Relaxed surfaces of Ni3GaTe2 (P63/mmc)

Miller indices refer to the conventional cell with roughly a = 3.9 Å, c = 16.1 Å. A slab's termination, or an adsorbate's site, needn't be the most stable one. Unless it was free, the lattice is the bulk crystal's, which may come from another functional.

A (0001) slab (2 Ga, 6 Ni and 4 Te atoms), relaxed in r2SCAN:
12
Lattice="3.9521 0 0 -1.976 3.4226 0 0 0 27.5602" pbc="T T F"
Te 1.976 1.141 7.116
Ni 0 0 8.311
Ni 1.976 1.141 9.612
Ga 0 2.282 9.618
Ni 0 0 10.926
Te 1.976 1.141 12.115
Te 0 2.282 15.445
Ni 0 0 16.634
Ga 1.976 1.141 17.942
Ni 0 2.282 17.948
Ni 0 0 19.249
Te 0 2.282 20.444

A (0001) slab with OH added as an adsorbate (6 Ga, 1 H, 18 Ni, 1 O and 12 Te atoms), relaxed in r2SCAN with the first 18 atoms held:
38
Lattice="0 6.8452 0 -5.9281 3.4226 0 0 0 27.5602" pbc="T T F"
Te -1.976 1.141 5.866
Te -3.952 4.563 5.866
Te 0 4.563 5.866
Ni 0 0 7.061
Ni -1.976 3.423 7.061
Ni -3.952 6.845 7.061
Ni -1.976 1.141 8.362
Ga -3.952 2.282 8.368
Ga 0 2.282 8.368
Ni -3.952 4.563 8.362
Ni 0 4.563 8.362
Ga -1.976 5.704 8.368
Ni 0 0 9.676
Ni -1.976 3.423 9.676
Ni -3.952 6.845 9.676
Te -1.976 1.141 10.865
Te -3.952 4.563 10.865
Te 0 4.563 10.865
Te -3.946 2.294 14.227
Te -0.002 2.283 14.227
Te -1.983 5.718 14.19
Ni -1.974 3.441 15.412
Ni -0.007 6.846 15.412
Ni -3.958 6.858 15.416
Ni -3.952 2.304 16.716
Ni -0.011 2.281 16.716
Ga -0.016 4.579 16.678
Ni -1.989 5.725 16.687
Ga -1.987 1.149 16.789
Ga -3.954 4.583 16.774
Ni -1.972 3.487 18.035
Ni -0.039 6.824 18.033
Ni -4.042 6.902 17.983
Te -3.956 2.302 19.213
Te -0.017 2.298 19.214
Te -1.886 5.651 19.303
O -0.844 4.856 20.939
H -0.652 5.588 21.541

A (0001) slab with OH added as an adsorbate (6 Ga, 1 H, 18 Ni, 1 O and 12 Te atoms), relaxed in r2SCAN with the first 18 atoms held:
38
Lattice="0 6.8452 0 -5.9281 3.4226 0 0 0 27.5602" pbc="T T F"
Te -1.976 1.141 5.866
Te -3.952 4.563 5.866
Te 0 4.563 5.866
Ni 0 0 7.061
Ni -1.976 3.423 7.061
Ni -3.952 6.845 7.061
Ni -1.976 1.141 8.362
Ga -3.952 2.282 8.368
Ga 0 2.282 8.368
Ni -3.952 4.563 8.362
Ni 0 4.563 8.362
Ga -1.976 5.704 8.368
Ni 0 0 9.676
Ni -1.976 3.423 9.676
Ni -3.952 6.845 9.676
Te -1.976 1.141 10.865
Te -3.952 4.563 10.865
Te 0 4.563 10.865
Te -0.06 2.287 14.198
Te -2.005 5.688 14.179
Te -3.979 9.114 14.178
Ni -0.039 6.854 15.347
Ni -1.986 3.397 15.434
Ni -4.009 6.828 15.35
Ga -3.986 4.549 16.485
Ga -2.015 1.164 16.698
Ga -0.069 4.541 16.705
Ni -2.025 5.712 16.674
Ni -4.012 9.112 16.674
Ni -0.026 2.268 16.766
Ni -0.075 6.83 17.913
Ni -3.993 6.87 17.924
Ni -2.268 3.553 18.066
Te -2.044 5.877 19.185
Te -4.19 9.058 19.178
Te -5.409 5.371 19.264
O -1.325 2.824 19.725
H -1.216 3.494 20.416

A (0001) slab with O2H added as an adsorbate (6 Ga, 1 H, 18 Ni, 2 O and 12 Te atoms), relaxed in r2SCAN with the first 18 atoms held:
39
Lattice="0 6.8452 0 -5.9281 3.4226 0 0 0 27.5602" pbc="T T F"
Te -1.976 1.141 5.866
Te -3.952 4.563 5.866
Te 0 4.563 5.866
Ni 0 0 7.061
Ni -1.976 3.423 7.061
Ni -3.952 6.845 7.061
Ni -1.976 1.141 8.362
Ga -3.952 2.282 8.368
Ga 0 2.282 8.368
Ni -3.952 4.563 8.362
Ni 0 4.563 8.362
Ga -1.976 5.704 8.368
Ni 0 0 9.676
Ni -1.976 3.423 9.676
Ni -3.952 6.845 9.676
Te -1.976 1.141 10.865
Te -3.952 4.563 10.865
Te 0 4.563 10.865
Te -0.004 2.24 14.224
Te -1.983 5.674 14.207
Te -3.95 9.094 14.223
Ni -1.978 3.393 15.412
Ni -3.961 6.813 15.415
Ni -0.007 6.802 15.412
Ni -0.01 2.234 16.712
Ga -0.017 4.529 16.688
Ni -1.989 5.681 16.711
Ni -3.957 9.102 16.711
Ga -3.953 4.535 16.765
Ga -1.988 7.954 16.778
Ni -1.971 3.425 18.033
Ni -4.028 6.847 17.98
Ni -0.018 6.785 18.021
Te -0.002 2.252 19.214
Te -3.955 9.098 19.21
Te -1.908 5.643 19.266
O -0.757 4.571 20.847
O -0.247 5.499 21.812
H -0.907 5.43 22.515
